Relaxed structures from a DFT study of an adlayer of CO on Si-terminated hexagonal MoSi2(10-11)

They can include metastable forms and reference structures, such as a clean host or a free molecule. Learned potentials proposed many of the starting structures, and made any amorphous part.

A slab (C8Mo18O8Si42), relaxed in rev-vdW-DF2 with the first 27 atoms held:
76
Lattice="10.3614 0 0 -1.1248 10.3002 0 0 0 22.5" pbc="T T F"
Si 4.466 0.665 6
Si 9.451 2.389 6.018
Si 7.545 4.098 6
Si 2.169 5.822 6.018
Si 0.262 7.532 6
Si 5.248 9.255 6.018
Si 1.502 1.751 6.596
Si 4.58 5.184 6.596
Si 7.659 8.617 6.596
Si 7.383 1.099 7.139
Mo 5.476 2.832 7.148
Si 0.1 4.532 7.139
Mo 8.555 6.265 7.148
Si 3.179 7.965 7.139
Mo 1.273 9.699 7.148
Mo 9.818 0.487 7.717
Mo 2.536 3.92 7.717
Mo 5.614 7.354 7.717
Si 3.408 1.566 8.296
Mo 8.417 3.292 8.287
Si 6.487 4.999 8.296
Mo 1.134 6.726 8.287
Si -0.796 8.433 8.296
Mo 4.213 10.159 8.287
Si 0.491 2.657 8.839
Si 3.57 6.09 8.839
Si 6.649 9.524 8.839
Si 1.381 0.36 9.36
Si 6.376 2.075 9.413
Si 4.46 3.797 9.361
Si 9.474 5.509 9.402
Si 7.53 7.228 9.366
Si 2.185 8.951 9.384
Si 8.809 1.433 10.043
Si 1.531 4.832 9.992
Si 4.595 8.3 10.01
Mo 2.398 2.498 10.501
Si 7.421 4.261 10.495
Si 0.107 7.648 10.489
Si 4.298 0.822 10.571
Mo 5.476 5.947 10.57
Mo 8.548 9.376 10.586
Mo 2.513 7.019 11.04
Mo 9.871 3.576 11.151
Mo 6.719 0.18 11.326
Si 0.349 1.252 11.75
Mo 5.283 3.045 11.793
Si 3.339 4.701 11.792
Mo 8.409 6.432 11.776
Si 6.444 8.051 11.837
Mo 1.134 9.886 11.802
Si 3.465 9.089 12.135
Si 0.483 5.813 12.214
Si 7.731 2.543 12.267
Si 6.374 5.118 12.746
Si 8.778 0.06 12.819
Si 3.11 1.779 12.833
Si 4.41 6.977 12.793
Si -0.801 8.45 12.766
Si 1.445 3.45 12.904
C 6.332 0.125 13.294
C 8.51 5.934 13.727
C 5.204 2.878 13.802
C 1.27 9.646 13.803
C 8.584 1.905 13.886
C 1.291 5.336 13.918
C 5.333 5.988 14.202
C 8.416 9.168 14.192
O 6.136 0.109 14.447
O 8.648 5.684 14.854
O 1.391 9.491 14.947
O 8.912 2.181 14.985
O 5.275 2.844 14.962
O 1.618 5.698 14.99
O 5.328 5.937 15.389
O 8.261 9.024 15.363

A slab (C10Mo18O10Si42), relaxed in rev-vdW-DF2 with the first 27 atoms held:
80
Lattice="10.3614 0 0 -1.1248 10.3002 0 0 0 22.5" pbc="T T F"
Si 4.466 0.665 6
Si 9.451 2.389 6.018
Si 7.545 4.098 6
Si 2.169 5.822 6.018
Si 0.262 7.532 6
Si 5.248 9.255 6.018
Si 1.502 1.751 6.596
Si 4.58 5.184 6.596
Si 7.659 8.617 6.596
Si 7.383 1.099 7.139
Mo 5.476 2.832 7.148
Si 0.1 4.532 7.139
Mo 8.555 6.265 7.148
Si 3.179 7.965 7.139
Mo 1.273 9.699 7.148
Mo 9.818 0.487 7.717
Mo 2.536 3.92 7.717
Mo 5.614 7.354 7.717
Si 3.408 1.566 8.296
Mo 8.417 3.292 8.287
Si 6.487 4.999 8.296
Mo 1.134 6.726 8.287
Si -0.796 8.433 8.296
Mo 4.213 10.159 8.287
Si 0.491 2.657 8.839
Si 3.57 6.09 8.839
Si 6.649 9.524 8.839
Si 1.379 0.354 9.361
Si 6.371 2.069 9.409
Si 4.463 3.791 9.367
Si 9.477 5.53 9.392
Si 7.531 7.231 9.372
Si 2.184 8.952 9.394
Si 8.794 1.428 10.035
Si 1.528 4.84 9.968
Si 4.601 8.274 10.02
Si 4.308 0.799 10.532
Si 7.412 4.245 10.459
Si 0.12 7.668 10.501
Mo 2.389 2.498 10.566
Mo 5.499 5.92 10.57
Mo 8.524 9.38 10.591
Mo 9.817 3.594 11.079
Mo 2.533 7.025 11.082
Mo 6.711 0.168 11.38
Si 0.329 1.294 11.74
Mo 5.319 3.037 11.784
Si 3.33 4.659 11.816
Mo 8.433 6.423 11.765
Si 6.404 8.022 11.829
Mo 1.091 9.908 11.772
Si 0.508 5.808 12.227
Si 7.763 2.578 12.259
Si 3.402 9.163 12.263
Si 6.45 5.091 12.741
Si 8.797 0.073 12.815
Si 3.291 1.686 12.774
Si 1.349 3.524 12.756
Si 4.38 6.781 12.791
Si -0.854 8.458 12.769
C 6.457 0.301 13.347
C 8.484 6.036 13.738
C 8.689 1.949 13.846
C 5.24 2.928 13.798
C 1.034 9.752 13.782
C 1.1 6.157 13.972
C 3.823 8.391 13.972
C 2.186 2.537 14.2
C 5.36 5.821 14.197
C 8.369 9.185 14.202
O 6.345 0.386 14.507
O 9.074 2.253 14.919
O 8.6 5.843 14.88
O 1.077 9.683 14.942
O 5.265 2.902 14.959
O 1.533 6.365 15.02
O 3.666 8.366 15.14
O 2.118 2.475 15.386
O 5.332 5.832 15.384
O 8.21 9.035 15.372

A slab (C10Mo18O10Si42), relaxed in rev-vdW-DF2 with the first 27 atoms held:
80
Lattice="10.3614 0 0 -1.1248 10.3002 0 0 0 22.5" pbc="T T F"
Si 4.466 0.665 6
Si 9.451 2.389 6.018
Si 7.545 4.098 6
Si 2.169 5.822 6.018
Si 0.262 7.532 6
Si 5.248 9.255 6.018
Si 1.502 1.751 6.596
Si 4.58 5.184 6.596
Si 7.659 8.617 6.596
Si 7.383 1.099 7.139
Mo 5.476 2.832 7.148
Si 0.1 4.532 7.139
Mo 8.555 6.265 7.148
Si 3.179 7.965 7.139
Mo 1.273 9.699 7.148
Mo 9.818 0.487 7.717
Mo 2.536 3.92 7.717
Mo 5.614 7.354 7.717
Si 3.408 1.566 8.296
Mo 8.417 3.292 8.287
Si 6.487 4.999 8.296
Mo 1.134 6.726 8.287
Si -0.796 8.433 8.296
Mo 4.213 10.159 8.287
Si 0.491 2.657 8.839
Si 3.57 6.09 8.839
Si 6.649 9.524 8.839
Si 1.371 0.347 9.384
Si 6.366 2.072 9.411
Si 4.456 3.795 9.371
Si 9.47 5.534 9.399
Si 7.534 7.241 9.369
Si 2.18 8.956 9.391
Si 8.785 1.431 10.043
Si 1.509 4.862 9.998
Si 4.601 8.277 10.002
Si 4.302 0.806 10.544
Si 7.409 4.246 10.473
Mo 5.484 5.929 10.549
Si 0.086 7.642 10.543
Mo 2.383 2.509 10.56
Mo 8.524 9.392 10.569
Mo 9.815 3.589 11.064
Mo 2.534 7.052 11.053
Mo 6.711 0.17 11.371
Si 0.323 1.285 11.701
Mo 8.411 6.408 11.727
Mo 5.32 3.048 11.78
Si 3.327 4.683 11.844
Si 6.429 8.034 11.834
Mo 1.096 9.915 11.794
Si 7.77 2.551 12.257
Si 0.552 5.805 12.28
Si 3.433 9.125 12.26
Si 6.409 5.13 12.729
Si 4.404 6.837 12.722
Si 8.844 0 12.815
Si 3.302 1.733 12.768
Si 1.343 3.566 12.759
Si -0.634 8.248 12.964
C 6.544 0.281 13.337
C 8.48 5.86 13.663
C 8.737 1.877 13.807
C 5.303 2.958 13.797
C 0.891 9.992 13.792
C 0.672 6.975 13.868
C 3.548 8.762 14.146
C 2.235 2.644 14.203
C 5.357 5.966 14.179
C 8.402 9.069 14.175
O 6.425 0.348 14.503
O 8.613 5.568 14.785
O 9.119 2.177 14.886
O 5.349 2.93 14.956
O 1.153 6.923 14.953
O 0.863 10.022 14.957
O 3.408 8.54 15.262
O 8.144 8.866 15.324
O 2.223 2.642 15.391
O 5.337 5.963 15.367

A slab (C10Mo18O10Si42), relaxed in rev-vdW-DF2 with the first 27 atoms held:
80
Lattice="10.3614 0 0 -1.1248 10.3002 0 0 0 22.5" pbc="T T F"
Si 4.466 0.665 6
Si 9.451 2.389 6.018
Si 7.545 4.098 6
Si 2.169 5.822 6.018
Si 0.262 7.532 6
Si 5.248 9.255 6.018
Si 1.502 1.751 6.596
Si 4.58 5.184 6.596
Si 7.659 8.617 6.596
Si 7.383 1.099 7.139
Mo 5.476 2.832 7.148
Si 0.1 4.532 7.139
Mo 8.555 6.265 7.148
Si 3.179 7.965 7.139
Mo 1.273 9.699 7.148
Mo 9.818 0.487 7.717
Mo 2.536 3.92 7.717
Mo 5.614 7.354 7.717
Si 3.408 1.566 8.296
Mo 8.417 3.292 8.287
Si 6.487 4.999 8.296
Mo 1.134 6.726 8.287
Si -0.796 8.433 8.296
Mo 4.213 10.159 8.287
Si 0.491 2.657 8.839
Si 3.57 6.09 8.839
Si 6.649 9.524 8.839
Si 1.37 0.351 9.377
Si 6.367 2.071 9.411
Si 4.457 3.796 9.37
Si 9.472 5.539 9.399
Si 7.534 7.241 9.37
Si 2.176 8.96 9.393
Si 8.783 1.431 10.049
Si 1.509 4.865 10
Si 4.595 8.281 10.024
Si 4.303 0.809 10.545
Si 7.409 4.249 10.467
Si 0.091 7.65 10.544
Mo 2.381 2.512 10.556
Mo 5.488 5.934 10.558
Mo 8.517 9.391 10.569
Mo 9.811 3.592 11.063
Mo 2.539 7.051 11.05
Mo 6.712 0.17 11.377
Si 0.317 1.289 11.717
Mo 8.418 6.42 11.735
Mo 5.316 3.047 11.777
Si 3.32 4.674 11.843
Si 6.441 8.04 11.809
Mo 1.082 9.928 11.783
Si 7.77 2.563 12.263
Si 0.548 5.812 12.279
Si 3.399 9.168 12.251
Si 6.435 5.114 12.728
Si 8.839 0.004 12.821
Si 3.284 1.737 12.763
Si 1.333 3.572 12.76
Si 4.356 6.785 12.77
Si -0.619 8.265 12.969
C 6.495 0.314 13.347
C 8.479 5.926 13.686
C 8.734 1.88 13.812
C 5.262 2.949 13.795
C 1.02 9.944 13.797
C 0.695 6.988 13.869
C 3.816 8.457 13.976
C 2.195 2.615 14.199
C 5.367 5.869 14.188
C 8.436 9.101 14.189
O 6.378 0.404 14.506
O 8.604 5.662 14.815
O 9.113 2.178 14.893
O 1.2 6.934 14.941
O 5.292 2.927 14.954
O 1.065 9.932 14.959
O 3.692 8.405 15.141
O 8.203 8.923 15.347
O 2.153 2.572 15.385
O 5.35 5.895 15.373

A slab (C10Mo18O10Si42), relaxed in rev-vdW-DF2 with the first 27 atoms held:
80
Lattice="10.3614 0 0 -1.1248 10.3002 0 0 0 22.5" pbc="T T F"
Si 4.466 0.665 6
Si 9.451 2.389 6.018
Si 7.545 4.098 6
Si 2.169 5.822 6.018
Si 0.262 7.532 6
Si 5.248 9.255 6.018
Si 1.502 1.751 6.596
Si 4.58 5.184 6.596
Si 7.659 8.617 6.596
Si 7.383 1.099 7.139
Mo 5.476 2.832 7.148
Si 0.1 4.532 7.139
Mo 8.555 6.265 7.148
Si 3.179 7.965 7.139
Mo 1.273 9.699 7.148
Mo 9.818 0.487 7.717
Mo 2.536 3.92 7.717
Mo 5.614 7.354 7.717
Si 3.408 1.566 8.296
Mo 8.417 3.292 8.287
Si 6.487 4.999 8.296
Mo 1.134 6.726 8.287
Si -0.796 8.433 8.296
Mo 4.213 10.159 8.287
Si 0.491 2.657 8.839
Si 3.57 6.09 8.839
Si 6.649 9.524 8.839
Si 1.381 0.353 9.376
Si 6.373 2.075 9.409
Si 4.462 3.798 9.387
Si 9.473 5.515 9.403
Si 7.542 7.231 9.353
Si 2.173 8.946 9.377
Si 8.793 1.418 10.038
Si 1.502 4.853 9.997
Si 4.59 8.303 10.012
Si 4.315 0.799 10.547
Si 7.387 4.24 10.49
Si 0.099 7.624 10.532
Mo 2.387 2.503 10.575
Mo 5.458 5.963 10.609
Mo 8.537 9.375 10.571
Mo 2.53 7.029 11.02
Mo 9.795 3.552 11.052
Mo 6.726 0.173 11.342
Si 0.332 1.248 11.736
Mo 8.459 6.377 11.711
Mo 5.328 3.04 11.809
Si 6.563 8.08 11.773
Mo 1.149 9.882 11.791
Si 3.328 4.69 11.923
Si 3.478 9.069 12.135
Si 7.763 2.498 12.251
Si 0.612 5.807 12.284
Si 6.427 5.184 12.739
Si 8.813 0.011 12.822
Si 3.286 1.737 12.778
Si 1.241 3.51 12.768
Si 4.528 7.003 12.868
Si -0.663 8.274 12.915
C 6.328 0.126 13.31
C 8.634 5.577 13.553
C 3.533 5.501 13.736
C 5.311 2.968 13.826
C 1.258 9.85 13.806
C 8.615 1.872 13.876
C 0.611 7.029 13.917
C 2.109 2.513 14.202
C 5.967 6.485 14.204
C 8.449 9.11 14.187
O 6.129 0.129 14.462
O 8.806 5.172 14.636
O 3.127 5.298 14.834
O 8.931 2.129 14.981
O 5.356 2.954 14.986
O 0.983 6.989 15.032
O 1.375 9.805 14.96
O 2.014 2.401 15.38
O 6.157 6.619 15.359
O 8.282 8.977 15.36

A slab (C12Mo18O12Si42), relaxed in rev-vdW-DF2 with the first 27 atoms held:
84
Lattice="10.3614 0 0 -1.1248 10.3002 0 0 0 22.5" pbc="T T F"
Si 4.466 0.665 6
Si 9.451 2.389 6.018
Si 7.545 4.098 6
Si 2.169 5.822 6.018
Si 0.262 7.532 6
Si 5.248 9.255 6.018
Si 1.502 1.751 6.596
Si 4.58 5.184 6.596
Si 7.659 8.617 6.596
Si 7.383 1.099 7.139
Mo 5.476 2.832 7.148
Si 0.1 4.532 7.139
Mo 8.555 6.265 7.148
Si 3.179 7.965 7.139
Mo 1.273 9.699 7.148
Mo 9.818 0.487 7.717
Mo 2.536 3.92 7.717
Mo 5.614 7.354 7.717
Si 3.408 1.566 8.296
Mo 8.417 3.292 8.287
Si 6.487 4.999 8.296
Mo 1.134 6.726 8.287
Si -0.796 8.433 8.296
Mo 4.213 10.159 8.287
Si 0.491 2.657 8.839
Si 3.57 6.09 8.839
Si 6.649 9.524 8.839
Si 1.386 0.371 9.346
Si 6.371 2.087 9.383
Si 4.459 3.789 9.359
Si 9.457 5.5 9.422
Si 7.552 7.216 9.361
Si 2.169 8.959 9.397
Si 8.784 1.422 10.004
Si 1.505 4.89 10.045
Si 4.569 8.277 10.043
Si 4.286 0.763 10.537
Mo 5.487 5.933 10.48
Si 0.124 7.644 10.517
Mo 2.375 2.543 10.57
Si 7.391 4.242 10.57
Mo 8.507 9.364 10.605
Mo 6.71 0.193 11.031
Mo 2.531 7.055 11.144
Mo 9.794 3.577 11.364
Si 3.433 4.727 11.707
Si 6.424 8.046 11.733
Mo 1.083 9.879 11.709
Si 0.312 1.213 11.756
Mo 5.36 3.053 11.776
Mo 8.421 6.421 11.803
Si 7.675 2.216 12.111
Si 3.563 9.208 12.236
Si 0.521 5.913 12.368
Si 6.138 5.348 12.737
Si -0.881 8.53 12.721
Si 1.573 3.557 12.765
Si 8.606 0.031 12.869
Si 3.518 1.498 12.877
C 9.393 3.552 13.336
C 6.322 8.751 13.508
Si 3.167 6.588 13.56
C 1.125 9.486 13.663
C 4.757 0.189 13.818
C 5.541 3.017 13.78
C 8.198 6.298 13.809
C 2.315 2.406 14.17
C 1.388 5.872 14.223
C 8.742 9.581 14.234
C 4.986 5.857 14.28
O 9.191 3.531 14.484
O 5.853 8.524 14.59
O 1.243 9.271 14.809
O 5.156 0.171 14.932
O 5.671 2.953 14.933
O 8.169 6.292 14.971
C 3.261 7.66 15.208
O 2.116 2.225 15.333
O 0.89 5.744 15.3
O 5.197 5.665 15.439
O 8.788 9.556 15.414
C 7.798 1.121 15.841
O 3.347 7.824 16.328
O 7.683 1.274 16.956

A slab (C12Mo18O12Si42), relaxed in rev-vdW-DF2 with the first 27 atoms held:
84
Lattice="10.3614 0 0 -1.1248 10.3002 0 0 0 22.5" pbc="T T F"
Si 4.466 0.665 6
Si 9.451 2.389 6.018
Si 7.545 4.098 6
Si 2.169 5.822 6.018
Si 0.262 7.532 6
Si 5.248 9.255 6.018
Si 1.502 1.751 6.596
Si 4.58 5.184 6.596
Si 7.659 8.617 6.596
Si 7.383 1.099 7.139
Mo 5.476 2.832 7.148
Si 0.1 4.532 7.139
Mo 8.555 6.265 7.148
Si 3.179 7.965 7.139
Mo 1.273 9.699 7.148
Mo 9.818 0.487 7.717
Mo 2.536 3.92 7.717
Mo 5.614 7.354 7.717
Si 3.408 1.566 8.296
Mo 8.417 3.292 8.287
Si 6.487 4.999 8.296
Mo 1.134 6.726 8.287
Si -0.796 8.433 8.296
Mo 4.213 10.159 8.287
Si 0.491 2.657 8.839
Si 3.57 6.09 8.839
Si 6.649 9.524 8.839
Si 4.457 3.809 9.349
Si 1.371 0.363 9.367
Si 6.369 2.093 9.4
Si 9.454 5.495 9.409
Si 7.551 7.228 9.381
Si 2.17 8.96 9.38
Si 1.502 4.874 10.005
Si 4.596 8.295 10.019
Si 8.768 1.429 10.095
Si 4.273 0.814 10.511
Mo 2.344 2.535 10.549
Si 7.382 4.244 10.533
Mo 5.482 5.965 10.495
Si 0.084 7.625 10.517
Mo 8.508 9.369 10.673
Mo 2.516 7.033 11.041
Mo 6.622 0.237 11.237
Mo 9.773 3.56 11.33
Mo 8.43 6.37 11.728
Si 0.328 1.216 11.759
Mo 5.282 3.119 11.777
Si 3.417 4.807 11.772
Si 6.467 8.034 11.812
Mo 1.171 9.915 11.751
Si 3.51 9.064 12.103
Si 7.63 2.383 12.291
Si 0.612 5.953 12.331
Si 3.28 1.743 12.74
Si 1.518 3.69 12.727
Si 6.25 5.297 12.695
Si -0.606 8.398 12.844
Si 7.732 10.184 13.008
C 6.065 0.293 13.142
C 9.51 3.844 13.3
Si 3.78 7.045 13.264
C 8.18 6.339 13.725
C 6.609 8.678 13.661
C 1.439 9.864 13.735
C 5.285 3.058 13.793
C 8.251 1.539 13.97
C 0.422 7.041 13.965
C 2.166 2.564 14.16
C 5.214 5.955 14.213
O 5.702 0.368 14.256
C 9.032 9.539 14.346
O 9.456 3.973 14.459
O 6.164 8.446 14.745
O 8.138 6.34 14.89
O 1.618 9.81 14.885
O 5.318 3.022 14.951
C 3.203 7.552 14.995
O 8.203 1.693 15.142
O 0.559 6.916 15.135
O 1.976 2.398 15.324
O 5.301 5.753 15.383
O 9.109 9.492 15.52
O 3.274 7.689 16.125

A slab (C12Mo18O12Si42), relaxed in rev-vdW-DF2 with the first 27 atoms held:
84
Lattice="10.3614 0 0 -1.1248 10.3002 0 0 0 22.5" pbc="T T F"
Si 4.466 0.665 6
Si 9.451 2.389 6.018
Si 7.545 4.098 6
Si 2.169 5.822 6.018
Si 0.262 7.532 6
Si 5.248 9.255 6.018
Si 1.502 1.751 6.596
Si 4.58 5.184 6.596
Si 7.659 8.617 6.596
Si 7.383 1.099 7.139
Mo 5.476 2.832 7.148
Si 0.1 4.532 7.139
Mo 8.555 6.265 7.148
Si 3.179 7.965 7.139
Mo 1.273 9.699 7.148
Mo 9.818 0.487 7.717
Mo 2.536 3.92 7.717
Mo 5.614 7.354 7.717
Si 3.408 1.566 8.296
Mo 8.417 3.292 8.287
Si 6.487 4.999 8.296
Mo 1.134 6.726 8.287
Si -0.796 8.433 8.296
Mo 4.213 10.159 8.287
Si 0.491 2.657 8.839
Si 3.57 6.09 8.839
Si 6.649 9.524 8.839
Si 1.39 0.367 9.345
Si 6.374 2.082 9.377
Si 4.456 3.793 9.37
Si 9.458 5.512 9.412
Si 7.545 7.229 9.373
Si 2.189 8.938 9.405
Si 8.786 1.428 10.004
Si 1.513 4.869 10.048
Si 4.572 8.279 10.039
Si 4.297 0.764 10.52
Si 7.397 4.242 10.543
Mo 5.482 5.941 10.513
Si 0.126 7.68 10.494
Mo 2.38 2.525 10.572
Mo 8.529 9.383 10.606
Mo 6.72 0.177 11.036
Mo 2.517 6.985 11.133
Mo 9.793 3.599 11.332
Si 0.363 1.217 11.741
Si 3.427 4.715 11.731
Mo 1.152 9.858 11.715
Mo 5.353 3.055 11.795
Mo 8.417 6.467 11.797
Si 6.401 8.081 11.858
Si 7.67 2.218 12.125
Si 0.47 5.938 12.277
Si 3.662 9.235 12.287
Si 6.295 5.277 12.706
Si -0.856 8.596 12.728
Si 1.515 3.434 12.809
Si 8.691 0.098 12.857
Si 3.537 1.47 12.868
C 9.364 3.567 13.292
Si 3.892 7.053 13.264
C 6.513 8.892 13.642
C 1.217 9.385 13.65
C 5.438 3.073 13.805
C 8.369 6.396 13.811
C 4.832 0.263 13.878
C 1.236 5.212 13.897
C 2.275 2.238 14.176
C 5.31 5.982 14.228
C 8.9 9.798 14.223
O 9.157 3.582 14.442
O 6.067 8.718 14.738
O 1.331 9.164 14.794
O 5.213 0.249 14.991
O 5.517 3.045 14.964
O 1.446 5.407 15.046
O 8.421 6.382 14.971
C 3.276 7.489 15.01
O 2.102 2.081 15.345
O 5.479 5.853 15.403
O 9.01 9.851 15.396
C 7.824 1.268 15.858
O 3.339 7.592 16.145
O 7.726 1.404 16.977

A slab (C12Mo18O12Si42), relaxed in rev-vdW-DF2 with the first 27 atoms held:
84
Lattice="10.3614 0 0 -1.1248 10.3002 0 0 0 22.5" pbc="T T F"
Si 4.466 0.665 6
Si 9.451 2.389 6.018
Si 7.545 4.098 6
Si 2.169 5.822 6.018
Si 0.262 7.532 6
Si 5.248 9.255 6.018
Si 1.502 1.751 6.596
Si 4.58 5.184 6.596
Si 7.659 8.617 6.596
Si 7.383 1.099 7.139
Mo 5.476 2.832 7.148
Si 0.1 4.532 7.139
Mo 8.555 6.265 7.148
Si 3.179 7.965 7.139
Mo 1.273 9.699 7.148
Mo 9.818 0.487 7.717
Mo 2.536 3.92 7.717
Mo 5.614 7.354 7.717
Si 3.408 1.566 8.296
Mo 8.417 3.292 8.287
Si 6.487 4.999 8.296
Mo 1.134 6.726 8.287
Si -0.796 8.433 8.296
Mo 4.213 10.159 8.287
Si 0.491 2.657 8.839
Si 3.57 6.09 8.839
Si 6.649 9.524 8.839
Si 1.395 0.357 9.366
Si 6.378 2.083 9.38
Si 4.457 3.793 9.355
Si 9.455 5.507 9.411
Si 7.538 7.227 9.37
Si 2.189 8.948 9.398
Si 8.813 1.431 10.02
Si 1.503 4.868 10.049
Si 4.562 8.282 10.042
Si 4.302 0.764 10.513
Si 7.387 4.239 10.546
Mo 5.473 5.939 10.495
Si 0.121 7.675 10.452
Mo 2.381 2.518 10.6
Mo 8.537 9.39 10.643
Mo 6.726 0.168 11.041
Mo 2.493 7.006 11.126
Mo 9.781 3.635 11.335
Si 3.414 4.726 11.721
Si 0.416 1.244 11.784
Mo 5.369 3.075 11.779
Mo 8.379 6.463 11.773
Si 6.35 8.042 11.842
Mo 1.16 9.848 11.755
Si 7.679 2.206 12.113
Si 0.447 5.993 12.289
Si 3.64 9.262 12.305
Si 6.178 5.323 12.723
Si -0.81 8.497 12.716
Si 1.552 3.552 12.842
Si 3.573 1.544 12.85
Si 7.447 10.269 12.871
C 9.245 3.718 13.26
Si 3.729 7.1 13.302
C 10.066 1.072 13.605
C 6.429 8.819 13.657
C 1.181 9.791 13.743
C 5.68 3.093 13.77
C 8.146 6.304 13.765
C 4.891 0.322 13.869
C 1.151 5.29 13.947
C 2.574 2.543 14.23
C 5.106 5.984 14.234
O 8.978 3.763 14.394
C 8.998 8.922 14.463
O 0.01 1.48 14.688
O 5.955 8.605 14.741
O 5.886 3.049 14.913
O 8.141 6.262 14.931
O 1.242 9.753 14.912
O 5.323 0.35 14.959
C 3.101 7.624 15.001
O 1.314 5.471 15.104
O 2.685 2.651 15.406
O 5.207 5.769 15.405
O 8.852 8.994 15.603
O 3.075 7.83 16.123

A slab (C14Mo18O14Si42), relaxed in rev-vdW-DF2 with the first 27 atoms held:
88
Lattice="10.3614 0 0 -1.1248 10.3002 0 0 0 22.5" pbc="T T F"
Si 4.466 0.665 6
Si 9.451 2.389 6.018
Si 7.545 4.098 6
Si 2.169 5.822 6.018
Si 0.262 7.532 6
Si 5.248 9.255 6.018
Si 1.502 1.751 6.596
Si 4.58 5.184 6.596
Si 7.659 8.617 6.596
Si 7.383 1.099 7.139
Mo 5.476 2.832 7.148
Si 0.1 4.532 7.139
Mo 8.555 6.265 7.148
Si 3.179 7.965 7.139
Mo 1.273 9.699 7.148
Mo 9.818 0.487 7.717
Mo 2.536 3.92 7.717
Mo 5.614 7.354 7.717
Si 3.408 1.566 8.296
Mo 8.417 3.292 8.287
Si 6.487 4.999 8.296
Mo 1.134 6.726 8.287
Si -0.796 8.433 8.296
Mo 4.213 10.159 8.287
Si 0.491 2.657 8.839
Si 3.57 6.09 8.839
Si 6.649 9.524 8.839
Si 4.453 3.802 9.347
Si 1.387 0.364 9.389
Si 6.385 2.092 9.385
Si 9.457 5.523 9.422
Si 7.553 7.24 9.36
Si 2.16 8.932 9.401
Si 8.809 1.43 9.994
Si 1.481 4.889 10.1
Si 4.543 8.293 10.058
Si 4.296 0.752 10.493
Si 7.398 4.264 10.533
Mo 5.466 5.958 10.464
Mo 2.376 2.537 10.621
Si 0.1 7.629 10.551
Mo 8.512 9.4 10.628
Mo 6.709 0.189 11.035
Mo 2.504 7.001 11.161
Mo 9.759 3.651 11.285
Mo 5.41 3.087 11.734
Si 3.477 4.74 11.68
Mo 8.35 6.462 11.715
Mo 1.153 9.876 11.709
Si 6.404 8.08 11.787
Si 0.311 1.225 11.88
Si 7.729 2.221 12.078
Si 3.611 9.255 12.313
Si 0.486 5.986 12.475
Si 6.141 5.361 12.697
Si 3.667 1.555 12.77
Si -0.792 8.555 12.783
Si 8.574 0.064 12.892
Si 1.661 3.35 12.906
C 9.267 3.835 13.204
Si 3.652 7.093 13.348
C 6.34 8.836 13.567
C 5.87 3.12 13.69
C 8.038 6.419 13.712
C 1.153 9.926 13.705
C 0.622 1.904 13.758
C 4.867 0.332 13.851
C 1.327 4.937 14.024
C 0.216 7.323 13.993
C 3.079 2.778 14.216
C 5.053 5.984 14.217
O 8.975 3.885 14.337
C 8.693 9.489 14.281
O 5.894 8.649 14.664
O 6.118 3.091 14.828
O 0.298 1.713 14.882
O 7.971 6.433 14.876
O 1.212 9.953 14.872
O 5.259 0.365 14.959
C 3.108 7.688 15.048
O 1.515 5.1 15.177
O 0.302 7.32 15.167
O 3.22 2.852 15.383
O 5.168 5.744 15.384
O 8.647 9.338 15.446
C 7.921 1.142 15.893
O 3.103 7.961 16.155
O 7.881 1.377 17

A slab (C14Mo18O14Si42), relaxed in rev-vdW-DF2 with the first 27 atoms held:
88
Lattice="10.3614 0 0 -1.1248 10.3002 0 0 0 22.5" pbc="T T F"
Si 4.466 0.665 6
Si 9.451 2.389 6.018
Si 7.545 4.098 6
Si 2.169 5.822 6.018
Si 0.262 7.532 6
Si 5.248 9.255 6.018
Si 1.502 1.751 6.596
Si 4.58 5.184 6.596
Si 7.659 8.617 6.596
Si 7.383 1.099 7.139
Mo 5.476 2.832 7.148
Si 0.1 4.532 7.139
Mo 8.555 6.265 7.148
Si 3.179 7.965 7.139
Mo 1.273 9.699 7.148
Mo 9.818 0.487 7.717
Mo 2.536 3.92 7.717
Mo 5.614 7.354 7.717
Si 3.408 1.566 8.296
Mo 8.417 3.292 8.287
Si 6.487 4.999 8.296
Mo 1.134 6.726 8.287
Si -0.796 8.433 8.296
Mo 4.213 10.159 8.287
Si 0.491 2.657 8.839
Si 3.57 6.09 8.839
Si 6.649 9.524 8.839
Si 4.458 3.801 9.338
Si 7.559 7.219 9.336
Si 1.377 0.369 9.367
Si 6.38 2.093 9.379
Si 9.462 5.506 9.411
Si 2.156 8.96 9.408
Si 8.78 1.43 10.028
Si 4.536 8.3 10.049
Si 1.539 4.904 10.083
Mo 5.461 5.957 10.439
Si 7.374 4.249 10.538
Si 0.128 7.648 10.528
Si 4.288 0.805 10.559
Mo 2.338 2.539 10.607
Mo 8.513 9.368 10.618
Mo 6.724 0.206 11.019
Mo 9.756 3.641 11.309
Mo 2.546 7.048 11.254
Si 6.376 8.024 11.645
Mo 5.38 3.094 11.669
Mo 8.35 6.429 11.662
Mo 1.098 9.906 11.704
Si 0.221 1.163 11.847
Si 3.433 4.68 11.863
Si 7.65 2.263 12.224
Si 0.445 5.977 12.321
Si 3.526 9.311 12.275
Si 6.1 5.412 12.68
Si 1.338 3.32 12.771
Si -0.737 8.457 12.808
Si 7.402 10.117 12.841
Si 3.559 1.725 12.892
C 9.341 3.935 13.253
C 6.201 8.696 13.413
C 5.784 3.235 13.643
C 2.648 4.329 13.709
C 7.967 6.385 13.655
Si 3.251 6.695 13.659
C 1.166 9.816 13.695
C 4.798 0.357 13.79
C 0.669 1.823 13.79
C 8.111 1.455 13.929
C 0.212 7.043 13.959
C 5.044 6.019 14.269
C 8.644 9.302 14.299
C 3.143 3.055 14.369
O 9.182 4.041 14.406
O 5.6 8.49 14.449
O 2.451 5.432 14.514
O 6.007 3.246 14.789
O 7.911 6.413 14.821
O 5.257 0.426 14.877
O 0.477 1.53 14.917
O 1.252 9.717 14.858
O 7.989 1.503 15.103
O 0.292 6.981 15.139
O 5.294 5.82 15.417
C 3.137 7.758 15.376
O 8.504 9.216 15.456
O 3.253 2.87 15.553
O 3.319 8.195 16.4
